Relaxed structures from a DFT study of N on O's site in a stack of orthorhombic Hf0.5Zr0.5O2 between W(001) electrodes

They can include metastable forms and reference structures, such as a clean host or a free molecule. Learned potentials proposed many of the starting structures, and made any amorphous part.

A periodic cell (Hf30NO119W78Zr30), relaxed in r2SCAN:
258
Lattice="11.3919 0 0 0.3881 11.6729 0 0.2704 -0.4301 26.0584" pbc="T T T"
W 10.205 6.915 0.036
W 10.858 2.381 0.088
W 3.94 3.29 0.102
W 8.279 4.201 0.059
W 9.476 11.425 0.057
W 8.67 1.981 1.432
W 10.543 4.679 1.436
W 9.8 9.14 1.443
W 2.794 10.014 1.44
W 7.235 10.934 1.43
W 11.264 0.167 1.462
W 4.229 1.088 1.539
W 1.701 2.882 1.471
W 6.134 3.771 1.461
W 3.587 5.525 1.515
W 7.979 6.479 1.461
W 0.988 7.38 1.472
W 5.422 8.292 1.512
W 2.069 0.617 3.104
W 6.474 1.527 3.064
W 10.891 2.432 3.096
W 3.902 3.323 3.136
W 8.331 4.229 3.11
W 1.328 5.103 3.07
W 5.778 6.022 3.082
W 10.168 6.916 3.101
W 3.196 7.788 3.071
W 7.608 8.702 3.092
W 0.628 9.589 3.104
W 5.014 10.484 3.062
W 9.453 11.384 3.082
W 7.238 10.956 4.535
W 11.28 0.175 4.604
W 4.274 1.068 4.608
W 8.689 1.987 4.586
W 1.714 2.869 4.608
W 6.12 3.778 4.6
W 10.505 4.681 4.614
W 3.538 5.557 4.645
W 7.965 6.481 4.649
W 0.982 7.348 4.628
W 9.831 9.145 4.644
W 2.831 10.043 4.602
W 5.399 8.243 4.654
W 6.516 1.582 6.211
W 10.89 2.434 6.196
W 1.282 5.048 6.214
W 5.749 5.959 6.2
W 3.167 7.792 6.212
W 7.632 8.783 6.239
W 0.678 9.616 6.235
W 5.021 10.451 6.195
W 9.453 11.38 6.173
W 2.074 0.602 6.28
W 3.908 3.337 6.269
W 8.267 4.233 6.272
W 10.154 6.891 6.289
W 7.229 11.044 7.477
W 4.328 1.076 7.589
W 11.131 0.144 7.679
W 8.915 1.971 7.684
W 1.696 2.866 7.667
W 6.043 3.801 7.738
W 10.357 4.651 7.734
W 0.987 7.319 7.694
W 2.928 9.983 7.704
W 3.438 5.582 7.827
W 7.898 6.801 7.817
W 5.391 7.876 7.83
W 10.134 9.122 7.89
O 9.87 0.982 9.323
O 1.918 6.172 9.269
O 4.416 6.861 9.295
O 7.16 11.091 9.381
O 4.386 0.974 9.596
O 0.869 2.442 9.614
Hf 2.347 0.728 9.747
O 6.048 3.386 9.721
O 10.95 4.79 9.729
O 3.159 10.333 9.668
O 9.672 9.718 9.768
Hf 7.72 9.174 9.928
Hf 6.336 1.311 10.236
Hf 9.097 5.954 10.222
Hf 10.255 2.821 10.319
Hf 1.723 4.286 10.279
Hf 5.481 5.269 10.363
Hf 4.252 8.787 10.395
Hf 11.013 11.119 10.55
Hf 0.92 7.485 10.568
O 3.563 4.646 11.224
O 6.059 9.18 11.249
O 1.124 -0.079 11.379
O 2.592 2.149 11.424
O 7.917 2.209 11.382
O 7.348 5.856 11.444
O 10.507 6.897 11.4
O 11.781 9.257 11.431
O 9.352 4.315 11.544
O 2.643 8.116 11.576
O 7.418 11.444 11.634
O 4.92 6.926 11.671
O 10.406 1.32 11.801
O 8.328 8.333 11.797
O 0.422 3.541 11.88
O 1.399 5.885 11.865
O 5.213 1.374 12.057
O 3.947 10.368 12.077
O 5.732 4.144 12.244
O 9.9 10.665 12.241
Zr 0.953 1.671 12.701
Zr 4.105 2.94 12.668
Zr 7.664 3.939 12.747
Zr 6.586 7.581 12.72
Zr 2.076 9.964 12.739
Zr 8.484 0.673 12.764
Zr 3.3 6.292 12.775
Zr 10.103 8.706 12.775
Zr 5.758 11.022 12.759
Zr 10.999 5.186 12.876
O 5.955 9.246 13.929
O 1.076 -0.049 13.963
O 2.607 2.102 13.998
O 7.913 2.308 14.028
O 9.431 4.509 14.026
O 3.412 4.608 13.967
O 10.431 6.963 13.962
O 0.543 9.132 14.033
O 7.077 -0.222 14.116
O 5.011 6.757 14.115
O 11.537 2.673 14.43
O 2.543 7.322 14.41
O 7.76 7.568 14.442
O 9.754 0.587 14.511
O 7.04 4.984 14.539
O 4.621 0.232 14.562
O 5.219 2.907 14.617
O 0.797 5.253 14.57
O 9.495 9.547 14.605
O 3.197 9.878 14.588
Hf 2.739 0.21 15.328
Hf 6.299 1.351 15.335
Hf 1.873 3.632 15.308
Hf 5.15 4.891 15.309
Hf 8.736 6.01 15.316
Hf 0.671 7.299 15.306
Hf 4.271 8.326 15.327
Hf 7.582 9.609 15.301
Hf 11.178 10.712 15.291
Hf 9.694 2.525 15.354
O 2.463 1.901 16.536
O 9.375 4.275 16.548
O 3.373 4.412 16.541
O 10.302 6.746 16.47
O 5.804 9.077 16.518
O 1.348 11.35 16.541
O 7.797 2.125 16.571
O 4.902 6.579 16.639
O 11.828 8.905 16.647
O 7.314 11.25 16.577
N 10.306 1.603 17.044
O 0.736 3.664 17.048
O 8.216 8.607 17.025
O 10.021 10.625 16.988
O 5.171 1.335 17.093
O 5.809 4.004 17.125
O 7.628 6.002 17.103
O 1.345 6.324 17.064
O 3.126 8.323 17.054
O 3.746 10.962 17.109
Zr 8.659 0.555 17.794
Zr 0.753 1.571 17.84
Zr 10.995 5.173 17.751
Zr 10.067 8.676 17.831
Zr 5.637 10.996 17.849
Zr 4.093 2.867 17.881
Zr 7.701 3.953 17.856
Zr 3.198 6.319 17.885
Zr 6.52 7.542 17.86
Zr 2.04 9.851 17.906
O 10.408 6.936 18.965
O 7.04 -0.198 19.099
O 1.119 -0.082 19.138
O 2.599 2.143 19.138
O 9.527 4.429 19.119
O 3.522 4.64 19.107
O 5.924 9.311 19.109
O 7.958 2.299 19.175
O 5.074 6.84 19.259
O 0.563 9.132 19.357
O 0.849 5.238 19.54
O 9.467 9.732 19.483
O 4.665 0.304 19.625
O 9.742 0.571 19.565
O 11.53 2.575 19.623
O 7.828 7.653 19.559
O 3.333 9.84 19.631
O 5.27 2.897 19.706
O 7.073 4.952 19.673
O 2.646 7.296 19.66
Hf 0.665 7.195 20.226
Hf 7.598 9.674 20.238
Hf 8.839 6.069 20.304
Hf 2.805 0.084 20.42
Hf 6.442 1.318 20.411
Hf 9.64 2.54 20.393
Hf 1.797 3.62 20.354
Hf 5.148 4.989 20.362
Hf 4.353 8.352 20.591
Hf 11.143 10.745 20.551
O 10.406 6.693 21.434
O 7.563 11.178 21.605
O 2.538 1.825 21.658
O 9.47 4.311 21.727
O 3.283 4.446 21.656
O 6.177 8.93 21.716
O 1.483 11.212 21.708
O 7.943 2.201 21.779
O 10.306 1.042 21.896
O 4.864 6.519 21.882
O 10.469 9.555 21.95
O 5.791 3.916 22.034
O 7.691 6.263 22.024
O 1.318 6.454 22.001
O 5.284 1.198 22.12
O 0.594 3.441 22.062
O 4.107 10.826 22.106
O 3.129 8.293 22.272
Zr 4.17 2.784 22.539
Zr 7.615 4.299 22.716
Zr 0.783 1.36 22.757
Zr 11.182 5.309 22.772
Zr 3.065 6.298 23.016
Zr 6.029 10.963 22.97
Zr 6.425 7.412 23.322
Zr 8.886 1.223 23.5
Zr 2.863 9.911 23.588
Zr 10.217 8.924 23.894
O 6.956 0.64 24.042
O 1.522 5.062 24.012
O 8.054 8.464 23.982
O 0.945 9.214 24.037
O 1.927 0.306 24.119
O 6.603 5.432 24.138
O 10.374 6.636 24.113
O 5.185 9.386 24.114
O 9.765 10.992 24.111
O 10.85 1.893 24.223
O 8.492 3.249 24.215
O 3.83 3.284 24.338
W 6.469 0.785 25.926
W 1.755 5.017 25.913
W 5.156 10.198 25.931
W 2.433 0.094 26.041
W 5.999 5.815 25.956
W 3.641 7.108 25.989
W 7.82 8.244 26.035
W 0.917 9.18 26.047

A periodic cell (Hf30NO119W78Zr30), relaxed in r2SCAN:
258
Lattice="11.3919 0 0 0.3881 11.6729 0 0.2704 -0.4301 26.0584" pbc="T T T"
W 10.14 6.886 0.023
W 9.436 11.391 0.033
W 10.814 2.354 0.059
W 3.958 3.302 0.052
W 8.308 4.184 0.052
W 11.237 0.143 1.432
W 8.652 1.967 1.424
W 1.682 2.859 1.424
W 6.122 3.762 1.443
W 10.534 4.664 1.425
W 9.789 9.127 1.438
W 2.78 10.005 1.412
W 7.215 10.937 1.423
W 4.191 1.064 1.524
W 3.568 5.533 1.503
W 7.961 6.463 1.46
W 0.968 7.357 1.456
W 5.412 8.27 1.497
W 6.455 1.52 3.046
W 5 10.473 3.05
W 2.052 0.608 3.08
W 10.881 2.419 3.072
W 3.891 3.314 3.101
W 8.322 4.215 3.099
W 1.323 5.09 3.057
W 5.766 6.012 3.078
W 10.156 6.903 3.094
W 3.188 7.783 3.051
W 7.597 8.699 3.086
W 0.615 9.583 3.084
W 9.435 11.38 3.066
W 7.227 10.953 4.529
W 11.266 0.166 4.584
W 4.262 1.058 4.589
W 8.679 1.979 4.575
W 1.705 2.859 4.579
W 6.109 3.771 4.586
W 10.5 4.674 4.598
W 3.533 5.551 4.628
W 7.958 6.475 4.643
W 0.973 7.34 4.607
W 5.396 8.24 4.639
W 9.82 9.14 4.633
W 2.82 10.038 4.582
W 6.51 1.571 6.196
W 10.888 2.43 6.178
W 3.906 3.33 6.238
W 1.283 5.048 6.2
W 5.749 5.956 6.194
W 3.168 7.793 6.186
W 7.625 8.78 6.232
W 0.669 9.613 6.217
W 5.015 10.449 6.184
W 9.442 11.377 6.165
W 2.068 0.593 6.258
W 8.263 4.227 6.262
W 10.152 6.898 6.28
W 7.218 11.039 7.481
W 4.326 1.069 7.574
W 1.707 2.854 7.631
W 11.128 0.133 7.665
W 8.91 1.977 7.671
W 6.034 3.796 7.723
W 10.365 4.662 7.703
W 1.01 7.34 7.659
W 2.924 9.97 7.692
W 3.458 5.584 7.804
W 7.902 6.807 7.817
W 5.393 7.891 7.817
W 10.125 9.148 7.887
O 1.921 6.241 9.244
O 9.889 0.996 9.309
O 4.422 6.86 9.283
O 7.171 11.098 9.397
O 4.399 0.974 9.589
O 0.953 2.458 9.579
Hf 2.369 0.708 9.733
O 6.054 3.382 9.714
O 10.965 4.823 9.694
O 3.155 10.319 9.665
O 9.667 9.72 9.79
Hf 7.714 9.182 9.95
Hf 6.339 1.31 10.236
Hf 1.716 4.379 10.175
Hf 9.118 5.921 10.226
Hf 10.327 2.834 10.262
Hf 5.447 5.255 10.337
Hf 4.25 8.772 10.372
Hf 0.88 7.525 10.545
Hf 10.999 11.127 10.537
O 3.51 4.63 11.237
O 10.426 7.063 11.223
O 6.034 9.168 11.257
O 1.108 -0.087 11.361
O 7.876 2.203 11.423
O 11.798 9.288 11.431
O 2.651 2.009 11.483
O 7.373 5.854 11.476
O 9.409 4.27 11.559
O 2.642 8.121 11.574
O 0.523 3.527 11.738
O 4.91 6.898 11.669
O 7.434 11.423 11.678
O 10.405 1.355 11.778
O 1.323 5.92 11.88
O 8.286 8.418 11.869
O 5.234 1.374 12.072
O 3.959 10.406 12.081
O 5.706 4.135 12.22
O 9.952 10.7 12.297
Zr 0.967 1.659 12.635
Zr 4.11 2.922 12.682
Zr 7.648 3.962 12.688
Zr 6.569 7.591 12.715
Zr 10.114 8.689 12.747
Zr 2.096 9.971 12.716
Zr 8.49 0.686 12.786
Zr 3.266 6.302 12.756
Zr 5.758 11.042 12.793
Zr 11.128 4.925 13.041
O 10.516 6.908 13.857
O 1.088 -0.023 13.964
O 2.558 2.105 14.044
O 7.862 2.344 14.036
O 3.406 4.604 13.981
O 0.567 9.143 14.009
O 5.95 9.269 13.962
O 11.464 2.994 14.125
O 9.366 4.526 14.061
O 4.998 6.776 14.12
O 7.111 -0.19 14.188
O 2.559 7.359 14.388
O 7.763 7.614 14.442
O 9.855 0.733 14.548
O 7.006 5.035 14.504
O 4.648 0.276 14.601
O 5.208 2.911 14.637
O 9.53 9.563 14.623
O 3.215 9.909 14.594
O 0.895 5.284 14.671
Hf 9.641 2.698 15.219
Hf 0.682 7.334 15.245
Hf 11.23 10.756 15.221
Hf 1.945 3.6 15.314
Hf 5.152 4.92 15.305
Hf 8.658 6.065 15.335
Hf 4.298 8.349 15.331
Hf 7.602 9.629 15.318
Hf 2.747 0.217 15.362
Hf 6.323 1.378 15.404
O 10.285 6.82 16.407
O 2.535 1.931 16.612
O 8.049 2.001 16.605
O 9.314 4.336 16.555
O 3.346 4.418 16.575
O 11.845 8.946 16.634
O 5.818 9.061 16.568
O 1.359 11.375 16.587
N 10.999 2.268 16.743
O 4.908 6.575 16.681
O 7.304 11.215 16.678
O 0.452 3.523 16.908
O 10.086 10.835 16.883
O 5.896 3.971 17.044
O 1.332 6.302 17.005
O 3.114 8.336 17.028
O 8.275 8.625 17.003
O 7.624 6.056 17.141
O 3.787 10.952 17.096
O 5.243 1.361 17.153
Zr 10.931 5.312 17.706
Zr 10.11 8.769 17.77
Zr 4.158 2.914 17.927
Zr 7.715 3.983 17.918
Zr 3.184 6.355 17.877
Zr 2.094 9.86 17.93
Zr 8.551 0.423 17.967
Zr 6.557 7.627 17.966
Zr 5.627 10.99 17.955
Zr 0.943 1.558 18.098
O 10.473 7.022 18.922
O 2.566 2.473 19.144
O 9.564 4.526 19.12
O 3.709 4.781 19.103
O 1.402 -0.089 19.185
O 7.029 -0.042 19.238
O 8.087 2.305 19.209
O 6.169 9.405 19.166
O 9.389 10.097 19.159
O 10.143 0.703 19.251
O 0.921 5.276 19.316
O 5.172 6.965 19.399
O 0.525 9.2 19.402
O 4.597 0.414 19.628
O 5.393 2.955 19.644
O 2.658 7.367 19.605
O 8.007 7.736 19.61
O 3.502 9.797 19.584
O 11.565 2.726 19.672
O 7.12 5.006 19.676
Hf 0.731 7.162 20.189
Hf 9.71 2.597 20.432
Hf 5.206 5.039 20.433
Hf 8.882 6.114 20.371
Hf 6.415 1.414 20.536
Hf 1.752 3.824 20.494
Hf 7.833 9.696 20.456
Hf 2.913 -0.051 20.608
Hf 11.029 10.773 20.551
Hf 4.371 8.389 20.76
O 10.51 6.752 21.45
O 9.806 9.639 21.614
O 2.531 1.749 21.718
O 3.415 4.339 21.652
O 9.487 4.337 21.714
O 1.425 5.922 21.697
O 1.362 11.126 21.674
O 7.537 11.26 21.703
O 10.24 0.987 21.787
O 7.956 2.227 21.795
O 6.24 8.904 21.777
O 5.827 3.766 22.04
O 7.681 6.235 22.034
O 4.855 6.508 21.975
O 5.13 1.079 22.139
O 0.545 3.357 22.126
O 4.098 10.489 22.099
O 2.908 8.123 22.257
Zr 4.141 2.746 22.67
Zr 0.76 1.24 22.754
Zr 7.619 4.282 22.755
Zr 11.174 5.277 22.792
Zr 3.047 6.218 23.12
Zr 6.017 10.906 23.055
Zr 6.377 7.372 23.405
Zr 8.848 1.169 23.491
Zr 2.787 9.677 23.732
O 6.918 0.671 24.044
O 1.448 5.147 24.027
O 7.991 8.449 23.996
Zr 10.08 8.873 24.042
O 0.813 9.145 23.975
O 1.922 0.146 24.065
O 10.323 6.588 24.09
O 9.777 10.967 24.061
O 10.82 1.78 24.186
O 8.554 3.233 24.201
O 6.594 5.378 24.158
O 5.196 9.28 24.16
O 3.749 3.57 24.365
W 6.397 0.84 25.908
W 2.384 0.061 26.015
W 1.738 4.973 25.951
W 5.974 5.772 25.987
W 3.621 7.165 25.955
W 7.844 8.253 26.045
W 0.883 9.132 26.029
W 5.171 10.163 25.951

A periodic cell (Hf30NO119W78Zr30), relaxed in r2SCAN:
258
Lattice="11.3919 0 0 0.3881 11.6729 0 0.2704 -0.4301 26.0584" pbc="T T T"
W 10.209 6.918 0.035
W 10.871 2.383 0.086
W 3.956 3.289 0.099
W 8.293 4.204 0.057
W 9.484 11.429 0.055
W 8.683 1.984 1.428
W 10.555 4.681 1.432
W 9.812 9.143 1.439
W 2.806 10.014 1.435
W 7.246 10.936 1.426
W 11.275 0.169 1.458
W 4.24 1.088 1.535
W 1.713 2.884 1.467
W 6.148 3.773 1.458
W 3.599 5.525 1.513
W 7.991 6.481 1.459
W 0.997 7.381 1.466
W 5.436 8.294 1.506
W 2.081 0.619 3.098
W 6.486 1.529 3.06
W 10.904 2.434 3.093
W 3.916 3.323 3.131
W 8.345 4.231 3.109
W 1.341 5.104 3.066
W 5.791 6.023 3.08
W 10.18 6.918 3.098
W 3.208 7.788 3.064
W 7.62 8.704 3.089
W 0.64 9.591 3.098
W 5.026 10.486 3.057
W 9.465 11.386 3.079
W 7.25 10.957 4.53
W 11.292 0.177 4.599
W 4.287 1.068 4.601
W 8.701 1.989 4.582
W 1.727 2.87 4.602
W 6.133 3.779 4.598
W 10.518 4.685 4.61
W 3.551 5.558 4.639
W 7.979 6.483 4.649
W 0.995 7.349 4.62
W 5.413 8.243 4.647
W 9.842 9.147 4.638
W 2.842 10.044 4.594
W 6.53 1.581 6.208
W 10.906 2.438 6.193
W 1.297 5.053 6.209
W 5.764 5.96 6.197
W 3.183 7.797 6.202
W 7.642 8.781 6.235
W 0.689 9.617 6.228
W 5.034 10.451 6.188
W 9.464 11.381 6.169
W 2.087 0.601 6.271
W 3.925 3.335 6.259
W 8.281 4.236 6.272
W 10.169 6.901 6.288
W 7.241 11.041 7.473
W 4.338 1.068 7.58
W 11.14 0.137 7.676
W 8.923 1.974 7.676
W 1.719 2.867 7.654
W 6.05 3.804 7.737
W 10.376 4.66 7.719
W 1.019 7.333 7.673
W 2.938 9.981 7.693
W 3.455 5.572 7.823
W 7.908 6.806 7.822
W 5.401 7.871 7.826
W 10.136 9.142 7.887
O 9.892 0.982 9.313
O 1.913 6.218 9.262
O 4.421 6.853 9.291
O 7.144 11.078 9.375
O 4.391 0.971 9.592
O 0.935 2.456 9.596
Hf 2.361 0.705 9.746
O 6.05 3.377 9.718
O 10.954 4.804 9.718
O 3.157 10.317 9.664
O 9.665 9.715 9.775
Hf 7.714 9.177 9.954
Hf 6.336 1.3 10.233
Hf 1.698 4.358 10.222
Hf 9.107 5.912 10.248
Hf 10.299 2.816 10.294
Hf 5.446 5.244 10.363
Hf 4.229 8.759 10.39
Hf 0.871 7.497 10.566
Hf 11.004 11.111 10.55
O 3.507 4.626 11.246
O 10.409 7.06 11.234
O 6.022 9.163 11.243
O 1.112 -0.101 11.37
O 7.891 2.191 11.391
O 11.791 9.268 11.446
O 2.635 2.015 11.476
O 7.354 5.84 11.473
O 9.387 4.262 11.562
O 2.624 8.099 11.582
O 7.42 11.409 11.624
O 4.896 6.895 11.675
O 10.406 1.32 11.785
O 0.493 3.501 11.802
O 1.299 5.893 11.897
O 8.269 8.4 11.87
O 5.233 1.362 12.07
O 3.931 10.362 12.082
O 5.705 4.118 12.23
O 9.912 10.658 12.254
Zr 0.967 1.635 12.669
Zr 4.093 2.913 12.69
Zr 7.65 3.933 12.722
Zr 6.56 7.567 12.727
Zr 2.067 9.95 12.743
Zr 5.751 11.006 12.749
Zr 8.477 0.66 12.754
Zr 3.256 6.286 12.774
Zr 10.1 8.671 12.761
Zr 11.105 4.892 13.108
O 10.487 6.883 13.885
O 5.934 9.24 13.936
O 1.063 -0.045 13.968
O 2.556 2.096 14.034
O 7.879 2.296 14.022
O 3.395 4.6 13.979
O 0.527 9.135 14.042
O 7.073 -0.233 14.11
O 9.351 4.5 14.052
O 4.981 6.755 14.117
O 11.45 2.9 14.262
O 2.528 7.338 14.406
O 9.777 0.618 14.488
O 7.004 4.992 14.526
O 7.744 7.569 14.456
O 4.611 0.233 14.556
O 5.188 2.903 14.628
O 9.494 9.528 14.618
O 3.184 9.881 14.601
O 0.866 5.274 14.718
Hf 2.732 0.198 15.336
Hf 6.287 1.344 15.324
Hf 9.637 2.537 15.347
Hf 5.14 4.898 15.311
Hf 8.704 6.021 15.319
Hf 0.654 7.325 15.299
Hf 4.264 8.326 15.328
Hf 7.578 9.608 15.297
Hf 11.165 10.718 15.287
Hf 1.917 3.612 15.369
O 10.286 6.767 16.446
O 5.797 9.083 16.522
O 1.342 11.346 16.544
O 2.453 1.891 16.56
O 7.801 2.135 16.559
O 9.374 4.285 16.557
O 3.373 4.412 16.567
O 4.893 6.583 16.644
O 7.31 11.259 16.571
O 11.819 8.918 16.653
N 10.316 1.599 16.997
O 8.204 8.617 17.033
O 10.007 10.635 16.981
O 5.171 1.341 17.091
O 0.728 3.656 17.06
O 5.81 4.008 17.128
O 7.617 6.009 17.103
O 1.33 6.363 17.11
O 3.126 8.332 17.063
O 3.746 10.968 17.116
Zr 10.995 5.191 17.744
Zr 8.663 0.565 17.79
Zr 10.059 8.685 17.829
Zr 5.64 11 17.849
Zr 0.737 1.57 17.858
Zr 4.112 2.864 17.913
Zr 7.696 3.967 17.865
Zr 3.188 6.336 17.904
Zr 6.51 7.554 17.866
Zr 2.037 9.855 17.91
O 10.403 6.943 18.957
O 7.046 -0.189 19.096
O 1.123 -0.079 19.145
O 9.53 4.44 19.121
O 3.528 4.65 19.119
O 5.928 9.323 19.113
O 2.599 2.153 19.15
O 7.965 2.306 19.172
O 5.075 6.855 19.27
O 0.563 9.138 19.363
O 9.765 0.588 19.542
O 0.848 5.243 19.541
O 9.47 9.748 19.48
O 4.668 0.318 19.621
O 11.529 2.584 19.628
O 7.831 7.662 19.559
O 3.337 9.847 19.634
O 5.28 2.905 19.71
O 7.072 4.961 19.674
O 2.651 7.306 19.678
Hf 0.663 7.2 20.223
Hf 7.604 9.68 20.239
Hf 8.84 6.079 20.306
Hf 2.81 0.089 20.424
Hf 6.45 1.32 20.416
Hf 9.642 2.554 20.398
Hf 1.798 3.632 20.36
Hf 5.148 5.005 20.374
Hf 4.354 8.368 20.607
Hf 11.145 10.754 20.554
O 10.409 6.703 21.431
O 7.569 11.189 21.602
O 2.544 1.83 21.665
O 9.472 4.32 21.727
O 3.287 4.451 21.663
O 6.186 8.939 21.719
O 1.485 11.215 21.71
O 7.946 2.209 21.776
O 10.306 1.044 21.888
O 4.867 6.527 21.891
O 10.461 9.562 21.946
O 5.794 3.92 22.038
O 7.691 6.269 22.023
O 1.319 6.46 22
O 5.285 1.2 22.12
O 0.594 3.446 22.062
O 4.114 10.822 22.102
O 3.132 8.297 22.283
Zr 4.173 2.789 22.548
Zr 7.617 4.307 22.72
Zr 0.785 1.366 22.757
Zr 11.185 5.318 22.773
Zr 3.065 6.302 23.02
Zr 6.035 10.966 22.972
Zr 6.427 7.419 23.331
Zr 8.89 1.227 23.5
Zr 2.863 9.923 23.59
Zr 10.219 8.928 23.892
O 6.963 0.643 24.039
O 1.524 5.066 24.008
O 8.059 8.473 23.979
O 0.947 9.221 24.032
O 1.932 0.316 24.116
O 6.61 5.44 24.139
O 10.376 6.644 24.11
O 5.191 9.384 24.11
O 9.775 10.998 24.108
O 10.853 1.897 24.22
O 8.497 3.253 24.213
O 3.829 3.303 24.343
W 6.477 0.791 25.923
W 1.765 5.017 25.91
W 5.163 10.198 25.927
W 2.442 0.097 26.037
W 6.007 5.816 25.96
W 3.648 7.105 25.989
W 7.836 8.252 26.033
W 0.931 9.183 26.042
